Relaxed surfaces of K2Li2TiO4 (P21/c)

Miller indices refer to the conventional cell with roughly a = 5.8 Å, b = 8.5 Å, c = 11.4 Å, beta = 109.2°. A slab's termination, or an adsorbate's site, needn't be the most stable one. Unless it was free, the lattice is the bulk crystal's, which may come from another functional.

A (100) slab (16 K, 16 Li, 32 O and 8 Ti atoms), relaxed in r2SCAN:
72
Lattice="8.3264 0 0 0 11.5142 0 0 0 24.8356" pbc="T T F"
Li 4.077 4.718 7.996
Li 0.086 10.476 7.996
K 8.143 3.427 8.092
K 4.347 9.184 8.092
K 2.472 0.866 8.234
K 1.691 6.624 8.234
O 8.127 0.834 8.365
O 4.363 6.591 8.365
O 2.688 3.61 8.535
O 1.476 9.367 8.535
O 5.759 4.185 8.788
O 6.731 9.942 8.788
O 4.968 0.895 8.865
O 7.522 6.652 8.865
Ti 6.612 0.204 9.194
Li 4.627 2.72 9.212
Ti 5.877 5.961 9.194
Li 7.863 8.477 9.212
Li 0.48 1.168 10.331
Ti 2.398 3.782 10.34
Li 3.684 6.925 10.331
Ti 1.765 9.539 10.34
O 0.81 3.029 10.788
O 3.353 8.786 10.788
O 7.016 0.47 10.948
O 2.488 5.509 10.885
O 5.474 6.227 10.948
O 1.676 11.266 10.885
O 3.891 3.086 11.152
O 0.272 8.843 11.152
K 6.579 3.21 11.311
K 5.91 8.967 11.311
K 4.222 0.469 11.536
K 8.267 6.227 11.536
Li 4.293 4.965 11.736
Li 8.197 10.722 11.736
Li 4.034 2.852 13.1
Li 0.129 8.609 13.1
K 0.059 1.591 13.3
K 4.104 7.348 13.3
K 1.747 4.608 13.525
K 2.416 10.365 13.525
O 4.435 4.732 13.683
O 8.055 10.489 13.683
O 2.853 1.591 13.887
O 1.31 7.348 13.887
O 5.839 2.308 13.95
O 7.516 4.788 14.047
O 6.651 8.065 13.95
O 4.973 10.545 14.047
Li 4.643 0.893 14.504
Ti 5.928 4.036 14.496
Li 7.847 6.65 14.504
Ti 6.561 9.793 14.496
Ti 2.449 1.856 15.642
Li 3.699 5.098 15.624
Ti 1.714 7.613 15.642
Li 0.464 10.855 15.624
O 0.805 1.165 15.971
O 2.568 3.632 16.047
O 3.359 6.922 15.971
O 1.596 9.389 16.047
O 5.639 4.207 16.301
O 6.851 9.965 16.301
O 3.964 1.226 16.47
O 0.199 6.983 16.47
K 6.636 1.194 16.602
K 5.854 6.951 16.602
K 0.184 4.39 16.743
K 3.98 10.147 16.743
Li 4.25 3.099 16.84
Li 8.24 8.856 16.84

A (001) slab (8 K, 8 Li, 16 O and 4 Ti atoms), relaxed in r2SCAN:
36
Lattice="5.6381 0 0 0 8.3264 0 0 0 25.2669" pbc="T T F"
K 5.228 0.247 8.078
Li 1.02 4.431 8.123
O 0.248 2.699 8.574
O 2.619 0.769 8.826
O 2.749 3.945 8.751
O 0.035 5.862 8.85
Li 4.592 3.997 9.04
K 2.833 6.583 9.002
Ti 1.911 2.373 9.24
Li 2.754 4.306 10.729
Ti 5.597 5.91 10.697
O 1.883 2.556 11.049
K 4.653 1.766 11.051
O 4.621 4.426 11.104
O 4.972 7.506 11.292
O 1.557 5.557 11.475
K 2.187 8.264 11.795
Li 0.77 3.737 12.069
Li 4.844 7.901 13.198
K 3.427 4.101 13.472
O 4.057 1.394 13.792
O 0.642 3.342 13.975
O 0.993 0.262 14.163
K 0.961 5.929 14.216
O 3.731 6.719 14.218
Li 2.86 0.143 14.538
Ti 0.017 1.747 14.57
Ti 3.703 6.536 16.027
Li 1.022 8.161 16.227
K 2.781 2.42 16.265
O 5.579 1.699 16.417
O 2.995 4.932 16.441
O 2.865 8.109 16.516
O 5.366 6.862 16.693
Li 4.594 0.268 17.144
K 0.386 4.411 17.189
